Relaxed structures: amorphous SiO2/HfO2 with an oxide layer of 75% Be and 25% Mo

Each slab has the added oxide between SiO2 below and HfO2 above. Learned potentials melted, quenched and relaxed it. DFT then relaxed only its middle, for up to 12 steps.

A slab (Be6Hf24Mo2O108Si24), relaxed in r2SCAN:
164
Lattice="10.5 0 0 0 10.5 0 0 0 29" pbc="T T F"
O 4.485 0.013 5.082
O 4.401 7.62 5.144
O 4.502 2.638 5.628
O 2.312 8.982 5.722
Si 3.951 9.093 5.68
O 3.802 5.15 5.824
Si 5.057 1.201 6.079
O 6.688 1.162 6.244
Si 4.222 6.594 6.425
O 2.048 3.235 6.456
Si 3.596 3.694 6.472
O 0.42 6.954 6.859
Si 1.615 8.083 6.931
O 8.996 0.065 7.13
O 10.227 4.294 7.081
O 4.698 9.013 7.144
O 5.656 6.439 7.167
O 2.917 7.122 7.34
O 8.428 6.353 7.357
Si 7.608 0.792 7.56
O 4.47 0.941 7.596
Si 0.862 3.185 7.556
Si 9.959 5.845 7.598
O 0.477 1.61 7.739
O 0.916 9.347 7.732
Si 10.395 0.1 7.993
O 4.059 3.789 8.02
Si 6.963 6.134 8.059
Si 5.059 10.08 8.292
O 8.03 2.126 8.431
O 6.933 4.547 8.35
O 6.671 10.283 8.459
O 1.39 3.783 8.983
O 10.376 5.888 9.19
Si 7.273 3.272 9.303
Si 3.76 4.631 9.438
O 7.013 6.996 9.429
O 9.927 0.062 9.552
O 2.566 5.732 9.673
O 4.451 9.642 9.715
O 5.964 2.482 9.857
Si 1.1 5.069 9.889
O 4.967 5.614 9.951
O 3.604 3.418 10.491
O 8.166 3.828 10.552
Si 6.063 6.545 10.666
O 2.096 9.85 10.83
Si 4.831 2.523 11.018
Si 3.656 10.084 11.06
O 7.813 10.215 11.128
Si 9.468 10.48 11.073
O 4.256 1.043 11.411
O 0.863 4.585 11.405
O 5.729 7.978 11.4
O 6.754 5.675 11.817
O 9.732 1.345 11.947
Si 8.053 4.713 11.924
O 10.112 9.274 11.889
O 9.264 5.741 12.188
O 1.078 7.002 12.179
O 5.472 3.246 12.283
Mo 6.805 9.228 12.296
Si 0.338 5.629 12.541
Hf 1.443 8.885 12.47
O 3.756 9.167 12.488
O 7.926 8.253 13.018
O 8.014 3.78 13.219
O 1.242 0.375 13.429
Si 10.353 1.283 13.446
O 2.701 3.087 13.351
O 6.17 10.422 13.45
Hf 4.394 3.939 13.785
O 3.586 5.732 13.885
O 0.565 5.259 14.131
Si 3.836 8.843 14.197
O 9.362 0.247 14.336
O 0.145 2.604 14.262
O 2.382 8.055 14.292
Be 5.912 1.267 14.365
Hf 2.672 1.508 14.498
O 4.626 2.046 14.646
Si 7.503 3.476 14.727
O 7.182 1.917 14.826
O 3.557 10.279 14.811
O 5.127 8.193 14.858
Be 10.327 3.98 15.015
O 6.161 4.43 15.023
Hf 2.304 6.062 15.307
O 8.042 8.518 15.412
O 8.794 3.798 15.694
Mo 8.977 9.918 15.899
O 3.291 4.275 16.16
O 1.662 1.364 16.271
Be 5.217 7.726 16.376
O 0.19 9.539 16.439
O 0.622 4.497 16.543
O 3.993 6.641 16.549
Be 1.544 10.382 16.685
Be 7.979 7.451 16.801
Hf 5.29 4.919 16.939
O 1.529 7.271 16.88
O 8.531 0.765 16.995
O 9.421 6.67 16.979
O 6.54 6.721 17.114
Hf 2.115 3.012 17.442
O 2.678 9.655 17.372
O 3.984 2.131 17.492
O 6.539 3.396 17.47
Si 10.181 5.362 17.634
O 8.408 8.8 17.659
Hf 8.627 2.83 17.756
O 4.957 8.584 17.807
O 6.102 0.701 18.028
Be 5.577 2.285 18.081
Hf 3.043 7.793 18.108
Hf 10.418 8.14 18.183
Hf 4.144 0.244 18.323
O 0.208 2.498 18.446
O 8.979 4.619 18.399
O 0.657 5.917 18.802
O 4.864 5.351 18.877
Hf 7.806 10.381 19.048
O 2.329 3.759 19.244
O 9.905 10.001 19.244
Hf 5.941 7.183 19.288
O 7.934 1.979 19.352
O 1.598 8.39 19.36
O 2.426 0.987 19.567
O 5.087 2.656 19.623
O 7.25 8.593 19.938
O 4.196 7.619 20.133
O 9.852 7.551 20.075
O 4.712 10.258 20.093
Hf 1.083 2.376 20.377
Hf 3.828 4.149 20.573
Hf 0.698 5.99 20.902
O 6.901 6.282 20.863
Hf 0.561 9.409 20.928
Hf 6.471 2.376 20.998
O 7.256 0.364 21.053
O 2.711 5.735 21.198
Hf 3.615 0.643 21.433
O 0.304 4.068 21.479
Hf 8.477 7.687 21.514
O 0.263 0.9 21.576
O 2.862 2.572 21.605
O 5.496 4.196 21.707
O 2.329 9.699 21.736
O 8.284 2.775 21.771
O 1.243 7.609 21.984
Hf 3.334 7.767 21.988
O 9.419 9.366 22.132
O 9.54 6.109 22.22
O 5.331 1.386 22.257
Hf 9.053 1.024 22.691
Hf 6.138 5.909 22.73
O 4.451 9.5 22.688
Hf 6.37 9.951 22.67
O 6.936 7.979 22.84
Hf 9.177 4.151 22.905
O 4.384 6.64 23.232
O 7.523 4.91 23.704
O 9.775 2.496 23.81
O 7.61 0.332 23.861

A slab (Be6Hf24Mo2O108Si24), relaxed in r2SCAN:
164
Lattice="10.5 0 0 0 10.5 0 0 0 28" pbc="T T F"
O 0.985 2.749 5.06
O 1.237 5.369 5.186
O 4.037 5.784 5.257
O 2.121 0.061 5.434
O 10.129 0.573 5.434
O 2.299 7.861 5.411
O 9.185 4.072 5.642
O 6.572 4.59 5.745
Si 2.515 6.272 5.734
O 8.583 8.67 5.739
Si 1.067 1.28 5.769
O 7.373 2.01 5.822
Si 0.334 4.105 5.757
O 6.233 7.219 5.805
Si 5.492 5.781 6.071
Si 7.741 3.559 6.273
Si 1.964 9.177 6.309
Si 9.562 9.841 6.347
O 6.373 9.893 6.278
Si 7.108 8.425 6.438
Si 7.122 0.737 6.837
O 0.416 9.106 6.859
O 1.441 1.63 7.338
O 8.574 0.166 7.364
O 0.587 4.054 7.357
O 2.531 6.176 7.352
O 5.068 5.57 7.632
O 2.905 9.26 7.635
O 7.752 3.458 7.929
O 3.155 3.699 7.902
O 7.347 8.009 7.997
O 6.284 1.317 8.093
Si 1.657 3.068 8.074
Si 3.575 5.255 8.186
Si 6.707 2.683 8.926
Si 2.52 8.997 9.223
O 5.706 3.897 9.29
Si 7.943 8.185 9.521
O 1.363 2.923 9.64
O 1.871 7.582 9.587
O 1.335 10.084 9.653
O 3.538 5.203 9.814
O 8.603 6.689 9.82
O 9.142 9.311 9.813
O 3.968 9.129 9.97
O 7.016 2.09 10.409
O 9.632 4.043 10.397
O 6.628 8.524 10.435
Si 4.711 4.255 10.521
Si 10.426 10.149 10.465
O 10.127 1.275 10.729
Si 0.208 2.822 10.753
Si 9.304 5.602 10.794
Be 1.582 6.843 10.824
Si 5.208 9.144 11.02
O 4.475 2.74 11.108
O 5.433 0.204 11.387
O 0.154 6.266 11.414
Si 5.779 1.775 11.472
O 5.207 5.294 11.646
O 0.178 9.404 11.91
O 8.131 5.395 11.953
O 0.891 3.197 12.184
O 2.332 6.763 12.183
O 4.81 8.317 12.389
O 6.243 2.217 12.917
Be 0.909 6.443 12.874
Hf 4.087 6.256 12.982
O 2.561 9.515 13.242
Si 1.047 9.15 13.254
O 3.067 4.499 13.365
Si 1.602 3.842 13.515
Mo 7.665 5.168 13.684
Be 4.03 9.161 13.679
O 0.694 5.2 13.925
O 0.58 7.704 13.918
O 8.162 0.603 13.98
Be 7.216 2.168 14.027
O 6.031 5.633 14.08
O 8.096 3.535 14.219
O 0.388 10.298 14.32
O 4.716 10.435 14.425
O 8.725 6.272 14.507
O 1.434 2.668 14.644
O 3.921 7.646 14.66
Be 0.901 1.261 14.793
O 4.061 2.582 15.173
Mo 9.116 10.43 15.226
Si 4.992 1.218 15.27
O 6.51 1.875 15.415
Hf 0.192 6.351 15.613
O 8.622 8.769 15.705
O 10.256 1.337 15.857
O 3.56 5.231 16.19
Si 3.933 3.694 16.339
O 0.69 4.678 16.604
Hf 3.938 7.326 16.564
O 8.237 0.559 16.77
O 5.834 6.309 16.826
O 1.774 7.01 16.768
O 5.6 8.726 16.843
O 4.798 0.925 16.93
O 2.02 0.864 17.015
O 9.024 6.299 16.953
Hf 0.636 2.609 17.228
O 9.062 3.168 17.215
O 5.351 3.589 17.213
Hf 7.359 7.606 17.157
Hf 7.197 2.427 17.33
O 2.839 3.142 17.482
Be 3.362 1.535 17.6
O 3.468 8.926 18.11
O 0.047 9.191 18.056
Hf 1.802 5.402 18.278
Hf 5.283 10.033 18.352
Hf 9.186 4.886 18.458
Hf 5.67 5.186 18.476
O 7.394 9.079 18.53
Hf 1.81 10.046 18.475
Hf 9.009 10.291 18.53
O 7.29 3.967 18.697
O 3.748 6.103 18.785
O 0.139 1.161 18.861
O 7.065 1.151 18.876
O 0.451 3.825 18.852
O 7.242 6.47 18.919
O 3.641 0.902 19.005
O 0.216 6.351 18.983
O 1.939 5.176 20.566
O 5.448 5.18 20.562
O 8.945 5.18 20.569
O 1.941 10.424 20.564
O 5.45 10.427 20.562
O 8.951 10.427 20.558
O 1.944 2.448 20.764
O 5.446 2.452 20.754
O 8.944 2.454 20.756
O 1.954 7.701 20.761
O 5.453 7.704 20.753
O 8.956 7.702 20.761
Hf 0.192 1.334 21.047
Hf 3.696 1.336 21.05
Hf 7.198 1.336 21.043
Hf 3.702 6.587 21.048
Hf 7.202 6.587 21.049
Hf 0.202 6.584 21.055
Hf 1.944 3.919 22.149
Hf 5.447 3.921 22.143
Hf 8.945 3.92 22.149
Hf 1.954 9.169 22.15
Hf 5.455 9.169 22.145
Hf 8.955 9.172 22.145
O 0.196 5.209 22.526
O 3.695 5.211 22.516
O 7.193 5.212 22.521
O 0.197 10.458 22.519
O 3.699 10.46 22.518
O 7.207 10.46 22.513
O 0.19 2.767 22.576
O 3.698 2.771 22.575
O 7.194 2.77 22.572
O 0.207 8.017 22.582
O 3.709 8.019 22.576
O 7.202 8.02 22.574

A slab (Be6Hf24Mo2O108Si24), relaxed in r2SCAN:
164
Lattice="10.5 0 0 0 10.5 0 0 0 28" pbc="T T F"
O 5.09 1.649 5.045
O 3.092 10.142 5.028
O 2.459 2.173 5.061
O 7.808 2.2 5.31
O 2.63 7.328 5.335
Si 3.602 1.123 5.53
O 10.441 2.784 5.625
O 6.095 4.151 5.572
O 2.141 4.635 5.718
O 9.418 0.23 5.788
Si 6.279 2.517 5.762
O 0.182 6.115 5.78
Si 3.26 8.761 5.878
Si 1.507 3.139 5.957
Si 9.194 1.832 6.087
Si 1.749 6.162 6.111
O 4.846 8.746 6.101
O 8.343 5.433 6.217
O 9.32 8.074 6.345
O 6.265 6.781 6.517
Si 6.777 5.261 6.562
O 7.219 9.412 6.64
Si 9.443 6.507 6.716
Si 8.832 9.543 6.741
Si 6.088 8.315 7.008
O 3.617 1.126 7.161
O 6.202 2.205 7.361
O 2.619 8.9 7.356
O 1.699 2.822 7.552
O 8.988 1.961 7.711
O 1.749 6.509 7.718
O 6.53 4.688 8.062
Si 3.077 2.262 8.188
O 9.324 9.931 8.24
O 4.138 3.494 8.289
O 9.465 6.393 8.348
Si 5.746 3.326 8.439
Si 2.61 7.685 8.43
O 5.972 8.357 8.64
O 3.969 6.852 8.744
Si 9.247 0.907 8.947
O 10.189 4.121 9.437
O 0.033 1.531 9.747
O 3.066 1.513 9.656
Si 9.754 5.643 9.725
Si 5.175 7.41 9.685
O 1.91 8.316 9.731
O 6.163 2.726 9.847
O 8.109 0.745 10.11
O 5.942 6.08 10.117
Si 0.282 3 10.419
O 8.449 5.592 10.638
O 0.37 6.415 10.572
O 1.846 3.397 10.717
Si 0.893 7.905 10.92
O 4.784 8.192 11.034
Si 2.904 2.222 11.12
Si 6.991 5.65 11.234
O 10.242 8.988 11.214
Si 5.882 2.88 11.414
Si 7.591 0.495 11.605
O 4.298 2.828 11.675
O 10.165 3.07 11.915
O 6.546 4.25 11.864
O 6.77 9.645 11.852
O 6.696 1.706 12.168
O 1.729 7.745 12.303
Si 5.262 9.122 12.293
O 2.183 1.481 12.408
O 6.953 6.742 12.42
O 4.193 10.299 12.414
Be 9.733 9.464 12.527
O 8.933 0.396 12.641
Be 2.928 0.244 13.056
O 4.695 5.458 13.407
Hf 0.571 3.015 13.621
O 5.39 8.367 13.763
O 10.07 8.985 13.942
O 2.467 3.92 13.966
Hf 1.456 8.131 14.139
Si 9.123 1.073 14.208
O 8.827 2.65 14.215
Mo 6.668 6.397 14.239
O 2.294 9.938 14.314
O 7.098 4.724 14.357
O 0.248 1.198 14.545
Mo 3.634 5.045 14.7
O 0.05 4.5 14.779
O 2.699 6.673 14.794
O 8.123 7.189 14.778
O 8.155 0.174 15.123
Be 7.819 3.472 15.15
O 5.379 0.183 15.524
Be 6.72 0.877 15.533
O 5.502 6.671 15.611
O 4.667 4.048 15.78
O 0.294 7.445 15.751
Hf 5.017 8.845 15.807
O 6.9 2.368 15.877
Hf 9.032 8.733 15.909
Hf 1.573 0.095 16.21
Hf 0.641 5.578 16.256
O 7.022 8.926 16.509
O 7.877 4.587 16.677
O 2.476 5.092 16.709
O 2.995 9.146 16.679
O 10.326 9.977 16.727
O 2.356 1.758 16.816
Hf 6.038 3.548 17.241
O 8.699 7.507 17.672
O 5.042 8.272 17.913
O 10.406 5.13 17.991
O 5.102 2.11 18.244
O 4.858 5.067 18.304
Hf 8.514 5.506 18.264
Hf 6.953 8.562 18.448
Hf 3.106 1.614 18.633
Hf 2.952 5.203 18.611
Hf 3.289 8.898 18.722
O 1.921 10.442 18.844
O 7.087 4.035 19.049
O 2.426 7.052 19.129
O 2.359 3.408 19.196
O 6.934 6.63 19.226
O 6.95 10.47 19.172
O 4.34 0.039 19.263
Be 5.649 0.924 19.252
Be 6.011 5.28 19.326
O 0.5 1.695 20.816
O 5.749 1.69 20.828
O 0.495 5.191 20.817
O 5.745 5.185 20.83
O 0.497 8.692 20.818
O 5.746 8.681 20.83
O 3.029 1.69 21.012
O 8.277 1.688 21.022
O 3.025 5.194 21.014
O 8.272 5.185 21.03
O 3.026 8.692 21.014
O 8.275 8.687 21.025
Hf 1.911 3.441 21.295
Hf 7.16 3.435 21.317
Hf 1.91 6.942 21.298
Hf 7.16 6.936 21.316
Hf 1.911 10.442 21.298
Hf 7.163 10.437 21.312
Hf 4.495 1.688 22.409
Hf 9.752 1.689 22.407
Hf 4.493 5.189 22.41
Hf 9.752 5.186 22.409
Hf 4.494 8.688 22.41
Hf 9.75 8.688 22.408
O 0.547 3.441 22.774
O 3.348 3.441 22.825
O 5.79 3.435 22.789
O 8.605 3.435 22.842
O 0.546 6.939 22.775
O 3.348 6.942 22.83
O 5.791 6.934 22.789
O 8.606 6.939 22.838
O 0.546 10.444 22.773
O 3.347 10.44 22.833
O 5.79 10.438 22.779
O 8.604 10.44 22.838

A slab (Be6Hf24Mo2O108Si24), relaxed in r2SCAN:
164
Lattice="10.5 0 0 0 10.5 0 0 0 28" pbc="T T F"
O 4.387 8.602 5.032
O 2.157 7.042 5.172
O 7.006 9.18 5.197
O 1.742 9.541 5.25
O 4.971 0.527 5.442
O 9.665 8.575 5.46
Si 2.89 8.423 5.608
Si 5.517 9.542 5.749
O 5.868 2.868 5.887
O 2.182 4.626 5.912
O 10.315 5.756 5.852
O 10.125 0.453 5.98
O 7.888 6.806 5.956
Si 8.16 8.385 6.031
O 8.047 4.34 6.056
Si 1.388 6 6.149
Si 0.329 9.527 6.07
O 3.144 2.26 6.195
Si 4.702 1.822 6.354
O 0.4 2.81 6.37
Si 8.85 5.644 6.521
Si 1.938 3.24 6.675
Si 7.188 3.207 6.778
O 8.286 2.009 6.934
Si 9.874 1.693 6.952
O 3.113 8.473 7.225
O 5.635 9.435 7.362
O 8.072 8.752 7.625
O 0.643 9.047 7.608
O 1.496 6.551 7.681
O 4.987 1.571 7.946
O 8.966 5.626 8.144
Si 1.843 8.073 8.149
O 6.578 3.609 8.248
O 1.97 3.516 8.26
O 10.328 1.296 8.436
Si 6.776 9.222 8.489
Si 5.449 2.728 9.019
O 10.116 3.703 9.361
O 4.271 3.762 9.4
O 6.214 8.055 9.471
O 7.125 10.384 9.518
Si 9.382 5.103 9.571
Si 9.867 2.157 9.746
Si 2.726 3.411 9.689
O 2.099 8.176 9.693
O 8.304 2.049 9.995
O 5.844 1.967 10.391
O 8.039 4.89 10.447
O 10.405 6.066 10.406
O 2.722 1.94 10.452
Si 7.195 1.083 10.611
Be 3.183 8.539 10.591
O 2.084 4.495 10.692
Si 5.909 7.947 11.039
O 0.057 1.873 11.149
O 4.316 7.662 11.265
O 3.475 9.932 11.299
Si 1.021 5.474 11.413
Si 3.086 0.957 11.697
Si 7.296 5.407 11.742
O 7.034 6.99 11.663
O 5.779 4.785 12.007
O 7.524 0.675 12.127
O 5.909 9.232 12.066
Be 4.328 8.973 12.352
O 0.195 4.496 12.53
O 1.778 6.418 12.471
O 1.726 0.714 12.65
O 4.158 1.587 12.732
Be 6.886 10.07 12.924
Hf 0.352 2.404 13.014
O 7.935 4.98 13.14
Be 9.344 4.774 13.732
O 3.846 8.755 13.807
Mo 5.629 4.832 13.868
O 1.986 3.139 13.959
O 3.853 4.766 14.011
Si 1.495 0.058 14.2
Hf 1.685 5.233 14.155
O 9.487 3.263 14.303
Be 2.481 8.057 14.318
O 1.297 9.003 14.262
O 0.197 0.993 14.535
O 10.073 5.98 14.53
O 6.818 9.656 14.48
Hf 3.882 2.29 14.605
O 5.889 3.279 14.675
O 6.214 6.175 14.765
O 2.846 0.557 14.978
O 2.406 6.789 15.22
O 9.078 8.376 15.207
Hf 4.755 9.673 15.348
O 5.224 1.14 15.714
Si 7.967 9.465 15.663
Si 9.564 6.912 15.765
Hf 9.289 2.186 15.981
O 8.547 0.398 16.051
O 1.178 4.78 16.088
O 5.156 7.985 16.183
O 3.647 2.987 16.584
Be 1.804 6.204 16.595
O 8.356 6.31 16.63
O 7.76 3.045 16.779
O 0.341 7.133 16.875
Hf 6.415 6.75 16.981
O 3.523 9.624 17.044
O 5.49 4.928 17.092
O 7.336 8.969 17.094
O 0.372 2.306 17.233
Hf 5.849 2.727 17.197
Hf 2.016 3.619 17.434
O 0.494 10.03 17.849
O 2.687 5.544 17.923
O 6.285 1.107 18.23
Hf 0.257 8.303 18.517
Mo 3.564 9.682 18.778
Hf 7.489 10.244 18.784
Hf 4.503 5.244 18.864
O 5.686 6.763 18.872
O 2.669 0.671 19.013
Hf 0.479 1.208 18.964
O 9.032 1.04 19.093
O 5.311 3.422 19.141
O 5.32 9.341 19.124
O 2.242 8.385 19.223
O 1.739 2.997 19.286
O 8.98 8.561 19.252
O 0.265 4.606 20.884
O 3.765 4.607 20.886
O 7.267 4.603 20.885
O 0.273 9.857 20.88
O 3.772 9.852 20.881
O 7.266 9.855 20.883
O 0.266 2.081 21.078
O 3.768 2.079 21.071
O 7.263 2.078 21.076
O 0.262 7.329 21.079
O 3.766 7.327 21.082
O 7.27 7.325 21.073
Hf 2.017 3.196 21.364
Hf 5.515 3.198 21.366
Hf 9.014 3.196 21.366
Hf 2.015 8.443 21.364
Hf 5.519 8.444 21.365
Hf 9.015 8.445 21.364
Hf 0.267 0.608 22.465
Hf 3.768 0.608 22.463
Hf 7.265 0.61 22.467
Hf 0.261 5.858 22.47
Hf 3.763 5.857 22.471
Hf 7.266 5.859 22.468
O 2.013 4.562 22.84
O 5.513 4.566 22.841
O 9.014 4.566 22.84
O 2.02 9.812 22.835
O 5.519 9.815 22.837
O 9.02 9.819 22.832
O 2.02 1.754 22.888
O 5.513 1.759 22.894
O 9.014 1.758 22.893
O 2.01 7.004 22.894
O 5.519 7.007 22.892
O 9.012 7.01 22.899

A slab (Be6Hf24Mo2O108Si24), relaxed in r2SCAN:
164
Lattice="10.5 0 0 0 10.5 0 0 0 28" pbc="T T F"
O 2.104 0.169 5.136
O 1.002 2.716 5.073
O 2.278 7.878 5.095
O 9.487 4.816 5.191
O 1.642 5.239 5.202
O 3.65 2.209 5.338
O 10.461 9.365 5.398
Si 0.465 4.179 5.615
Si 2.14 1.703 5.688
Si 1.547 9.244 5.677
O 7.857 9.764 5.744
O 6.905 5.936 5.839
O 4.192 6.049 5.78
Si 2.596 6.413 5.8
O 9.032 7.354 5.781
O 5.622 3.816 5.937
O 6.033 1.217 6.11
Si 8.516 5.862 6.052
Si 9.152 8.893 6.209
Si 4.952 2.414 6.286
Si 5.515 5.344 6.453
Si 6.982 0.121 6.812
O 0.287 3.91 7.206
O 2.01 1.713 7.324
O 1.738 9.137 7.28
O 2.138 6.531 7.355
O 8.753 5.523 7.616
O 6.092 9.52 7.642
O 8.085 0.843 7.796
O 4.447 2.524 7.837
O 9.304 9.105 7.845
O 5.449 5.414 8.089
O 3.814 0.083 8.204
Si 2.284 7.912 8.177
Si 9.769 4.477 8.306
Si 3.244 1.565 8.366
O 3.886 8.082 8.426
Si 4.805 9.402 8.613
O 9.039 3.19 8.918
Si 8.781 10.264 8.864
O 0.027 5.308 9.441
O 1.392 7.765 9.514
O 9.812 0.731 9.67
Si 5.727 5.57 9.7
O 2.743 1.831 9.852
O 7.947 9.417 9.931
Be 0.453 6.556 10.018
O 6.593 6.904 9.95
Be 6.927 8.339 10.044
Si 9.525 2.267 10.144
O 5.378 9.455 10.162
O 6.414 4.193 10.33
O 4.286 5.719 10.487
O 5.852 1.568 10.639
O 0.42 2.84 10.74
Be 1.277 8.347 10.965
Si 1.966 2.566 11.056
O 8.289 2.383 11.181
Si 6.728 2.858 11.213
Si 5.531 0.147 11.333
O 2.848 3.803 11.52
O 0.352 7.135 11.495
O 2.027 9.444 11.553
Si 3.672 5.156 11.884
O 4.212 0.177 12.234
O 1.956 1.531 12.32
O 6.744 10.155 12.282
O 2.488 6.092 12.501
Si 2.625 0.004 12.557
O 9.682 10.373 12.717
O 6.383 2.974 12.786
Si 0.955 6.46 12.856
O 4.824 5.02 12.985
Mo 8.199 9.966 13.424
O 0.072 5.277 13.476
O 1.11 7.757 13.839
O 8.218 8.32 13.768
O 10.173 2.723 13.974
O 2.247 10.479 14.114
Hf 6.131 4.226 14.277
Si 9.711 4.221 14.427
O 8.104 4.532 14.353
Hf 1.331 1.756 14.524
O 7.674 0.673 14.797
O 2.49 3.274 14.925
O 5.801 2.558 15.518
O 10.088 9.634 15.492
O 4.684 5.563 15.593
Mo 0.603 8.139 15.563
Si 6.375 1.01 15.674
O 9.778 6.939 15.681
O 5.191 10.45 15.77
O 10.254 4.297 15.988
Hf 2.823 4.829 16.081
O 1.701 6.481 16.168
O 0.932 1.337 16.446
O 1.872 9.078 16.634
O 6.571 4.599 17.214
O 6.806 1.102 17.302
Hf 10.418 5.925 17.443
O 6.016 8.033 17.351
Hf 5.185 6.166 17.509
Hf 0.034 10.19 17.543
O 4.024 4.127 17.591
Hf 0.313 2.84 17.706
Hf 5.381 2.779 17.714
O 1.6 4.506 17.747
O 0.145 8.019 17.668
Hf 5.06 9.995 17.79
O 8.601 9.633 18.018
O 9.415 1.405 18.074
Be 8.09 0.623 18.155
O 8.626 6.508 18.288
O 4.06 1.342 18.412
O 3.417 6.376 18.427
O 9.549 4.193 18.459
Hf 2.054 8.097 18.67
O 3.707 9.074 18.655
Hf 7.505 8.13 18.777
Hf 7.712 4.712 18.874
Be 2.321 5.283 19.001
O 1.494 2.401 19.195
O 1.104 9.885 19.222
O 6.481 3.047 19.287
O 1.088 6.302 19.288
O 6.331 6.29 19.285
O 6.367 9.804 19.283
Be 2.737 1.471 19.384
O 2.422 1.105 20.925
O 7.669 1.101 20.913
O 2.425 4.603 20.932
O 7.672 4.608 20.915
O 2.422 8.098 20.925
O 7.671 8.1 20.92
O 5.143 1.094 21.113
O 10.398 1.104 21.115
O 5.148 4.597 21.122
O 10.399 4.6 21.119
O 5.146 8.094 21.119
O 10.397 8.101 21.113
Hf 6.259 2.845 21.397
Hf 1.016 2.852 21.413
Hf 6.265 6.347 21.407
Hf 1.016 6.351 21.41
Hf 6.26 9.846 21.402
Hf 1.014 9.851 21.404
Hf 3.678 1.093 22.51
Hf 8.925 1.1 22.499
Hf 3.681 4.594 22.515
Hf 8.926 4.6 22.502
Hf 3.678 8.092 22.51
Hf 8.929 8.101 22.502
O 2.386 2.845 22.888
O 4.83 2.84 22.932
O 10.074 2.849 22.934
O 7.634 2.853 22.864
O 4.83 6.342 22.937
O 2.386 6.353 22.887
O 7.636 6.352 22.881
O 10.075 6.353 22.928
O 2.386 9.85 22.876
O 4.829 9.843 22.935
O 7.634 9.856 22.871
O 10.075 9.851 22.927

A slab (Be6Hf24Mo2O108Si24), relaxed in r2SCAN:
164
Lattice="10.5 0 0 0 10.5 0 0 0 28" pbc="T T F"
O 3.56 4.599 5.009
O 1.228 3.155 5.212
O 5.62 2.829 5.335
O 6.222 5.467 5.263
O 1.014 5.761 5.362
O 0.452 0.403 5.606
O 6.392 0.08 5.72
Si 5.069 4.354 5.655
Si 2.032 4.522 5.661
O 8.871 6.285 5.677
O 6.923 8.059 5.784
O 0.21 8.219 5.867
Si 7.275 6.494 6.018
Si 0.953 1.858 6.173
Si 10.4 6.647 6.163
Si 6.131 1.59 6.287
Si 10.399 9.663 6.539
Si 7.186 9.444 6.599
O 8.786 9.761 6.71
O 2.431 1.623 6.782
O 7.603 1.926 6.846
O 10.278 2.245 7.227
O 4.848 4.446 7.262
O 2.263 4.556 7.273
O 5.017 1.381 7.441
O 8.531 4.134 7.602
O 7.056 6.276 7.61
Si 8.781 2.547 7.734
O 0.083 6.417 7.773
Si 3.51 1.493 7.975
O 0.661 9.747 7.985
O 6.623 9.384 8.134
Si 3.548 4.322 8.232
Si 7.683 5.137 8.541
O 3.064 0.186 8.784
O 3.448 2.837 8.879
O 8.85 1.96 9.247
Si 1.578 10.144 9.237
O 3.701 5.438 9.35
Si 10.123 6.612 9.325
O 6.624 4.423 9.512
O 8.745 5.778 9.574
Si 6.167 9.165 9.685
O 4.74 8.315 9.79
O 9.824 8.078 9.852
O 0.712 0.735 10.074
O 0.75 5.853 10.226
O 2.069 8.883 10.155
O 5.67 0.098 10.307
Si 10.048 1.851 10.355
O 0.277 3.284 10.483
O 7.272 8.514 10.608
Si 3.449 8.281 10.729
O 5.612 2.595 10.889
Be 8.716 8.166 10.908
Si 6.282 4.048 11.048
Si 3.646 5.368 10.958
Si 0.911 4.578 11.179
O 2.501 4.321 11.386
O 3.173 6.843 11.405
Si 5.575 1.134 11.506
O 5.096 5.049 11.573
O 9.318 1.53 11.733
O 7.467 4.016 12.115
O 3.697 9.059 12.211
O 4.089 1.104 12.3
O 9.204 7.976 12.441
O 6.652 0.896 12.667
O 0.326 4.883 12.663
Be 10.092 9.09 13.032
Hf 8.349 1.56 13.395
Be 7.656 4.251 13.611
Be 8.623 7.23 13.648
O 1.102 8.811 13.566
O 3.4 3.52 13.666
O 9.396 10.309 13.669
Mo 3.388 1.854 13.821
Mo 2.861 8.693 13.781
O 8.593 5.675 13.946
Si 9.963 4.725 13.994
O 1.767 1.4 14.071
O 9.199 3.302 14.079
O 3.248 7.186 14.433
O 6.699 3.263 14.463
Be 8.341 9.743 14.607
O 8.421 8.223 14.883
O 3.587 9.926 14.918
O 7.667 0.443 15.298
O 0.355 5.062 15.315
O 4.537 1.766 15.421
Si 5.639 3.041 15.62
O 4.747 4.356 15.92
Be 9.252 8.272 16.11
Hf 3.776 0.048 16.865
O 6.388 2.426 16.994
O 9.749 7.192 17.036
O 5.451 7.46 17.022
O 2.028 9.366 16.988
O 9.445 9.604 16.965
O 2.324 1.454 17.245
Hf 0.505 5.609 17.173
Hf 4.38 5.802 17.236
O 2.386 6.468 17.24
Hf 7.635 0.454 17.283
O 9.496 1.629 17.271
O 5.722 10.219 17.316
Hf 0.596 0.268 17.591
O 9.043 4.73 17.618
O 6.247 5.039 17.894
O 0.86 3.941 18.302
Si 7.737 5.258 18.431
O 3.963 4.137 18.53
Hf 5.661 8.526 18.629
Hf 2.307 8.036 18.659
O 7.633 9.274 18.678
O 3.836 9.437 18.688
Hf 2.508 2.784 18.775
Hf 9.448 2.936 18.752
Hf 5.842 3.104 18.823
Hf 9.409 8.246 18.765
O 7.624 1.593 19.123
O 7.865 6.705 19.137
O 0.58 9.383 19.054
O 0.643 1.579 19.239
O 4.267 1.692 19.168
O 0.591 6.781 19.18
O 4.141 6.907 19.181
O 7.706 4.033 19.498
O 5.908 2.726 20.848
O 2.421 7.971 20.844
O 5.915 7.975 20.844
O 2.405 2.722 20.851
O 9.399 2.729 20.852
O 9.407 7.976 20.85
O 2.41 0.196 21.04
O 5.914 0.199 21.039
O 9.412 0.199 21.042
O 2.414 5.444 21.044
O 5.914 5.447 21.046
O 9.414 5.45 21.054
Hf 0.661 1.312 21.333
Hf 4.162 1.313 21.328
Hf 7.662 1.318 21.331
Hf 0.666 6.56 21.333
Hf 4.165 6.563 21.33
Hf 7.662 6.566 21.336
Hf 2.412 3.976 22.436
Hf 5.91 3.976 22.436
Hf 9.409 3.977 22.441
Hf 2.416 9.225 22.429
Hf 5.915 9.228 22.428
Hf 9.413 9.229 22.434
O 0.656 2.68 22.806
O 4.161 2.682 22.803
O 7.655 2.684 22.809
O 0.671 7.931 22.8
O 4.169 7.933 22.802
O 7.659 7.935 22.808
O 0.666 5.122 22.866
O 4.16 5.126 22.862
O 7.66 5.127 22.866
O 0.664 10.371 22.859
O 4.163 10.375 22.854
O 7.665 10.378 22.856
